Relaxed point defects in HfNb2C2 (Immm)

Each is one defect in a periodic cell, named by the atoms that it adds and removes. Nearby atoms may have rearranged, and its site needn't be the most stable one. Unless it was free, the lattice is the bulk crystal's, which may come from another functional.

One interstitial Be atom (BeC30Hf15Nb30), relaxed in r2SCAN with the lattice free:
76
Lattice="0 0 9.8769 -8.0554 -6.5777 -4.9384 8.0554 -6.5777 4.9384" pbc="T T T"
C -6.437 -6.583 -3.318
Nb -4.847 -6.583 -1.833
C -4.838 -8.782 -1.643
C -4.838 -4.385 -1.643
Hf -3.224 -8.788 -0.014
Hf -3.224 -4.378 -0.014
C -4.838 -8.782 1.614
C -1.609 -8.77 1.613
C 1.62 -8.782 1.614
C -4.838 -4.385 1.614
C -1.609 -4.396 1.613
C 1.62 -4.385 1.614
Nb -1.609 -10.957 1.808
Nb 1.611 -10.973 1.816
Nb -4.847 -6.583 1.804
Nb -1.609 -6.583 1.801
Nb 1.629 -6.583 1.804
Nb -1.609 -2.209 1.808
Nb 1.611 -2.193 1.816
Nb -3.229 -8.751 3.073
Nb 0.011 -8.751 3.073
Nb 3.226 -8.771 3.093
Nb -3.229 -4.416 3.073
Nb 0.011 -4.416 3.073
Nb 3.226 -4.396 3.093
C 0 -10.937 3.271
C -6.437 -6.583 3.289
C -3.222 -6.583 3.283
C 0.004 -6.583 3.283
C 3.219 -6.583 3.289
C 0 -2.229 3.271
Hf 1.605 -10.951 4.924
Hf -1.609 -10.816 4.924
Hf -4.821 -6.583 4.924
Hf -1.609 -6.583 4.924
Hf 1.602 -6.583 4.924
Hf 4.833 -6.583 4.924
Hf -1.609 -2.35 4.924
Hf 1.605 -2.215 4.924
C 0 -10.937 6.577
C -3.222 -6.583 6.565
C 0.004 -6.583 6.565
C 3.219 -6.583 6.559
C 6.446 -6.583 6.569
C 0 -2.229 6.577
Nb -3.229 -8.751 6.775
Nb 0.011 -8.751 6.775
Nb 3.226 -8.771 6.755
Nb -3.229 -4.416 6.775
Nb 0.011 -4.416 6.775
Nb 3.226 -4.396 6.755
Nb -1.609 -10.957 8.04
Nb 1.611 -10.973 8.032
Nb -1.609 -6.583 8.046
Nb 1.629 -6.583 8.044
Nb -1.609 -2.209 8.04
Nb 1.611 -2.193 8.032
Nb 4.859 -6.583 8.066
Nb 8.033 -6.583 8.066
C -1.609 -8.77 8.235
C 1.62 -8.782 8.234
C 4.837 -8.807 8.21
C -1.609 -4.396 8.235
C 1.62 -4.385 8.234
C 4.837 -4.359 8.21
Hf 0.006 -8.788 9.862
Hf 3.232 -8.793 9.862
Be 6.446 -6.583 9.862
Hf 0.006 -4.378 9.862
Hf 3.232 -4.374 9.862
Hf 0.004 -0.005 9.862
C 4.837 -8.807 11.515
C 4.837 -4.359 11.515
Nb 4.859 -6.583 11.659
Nb 8.033 -6.583 11.659
C 6.446 -6.583 13.156
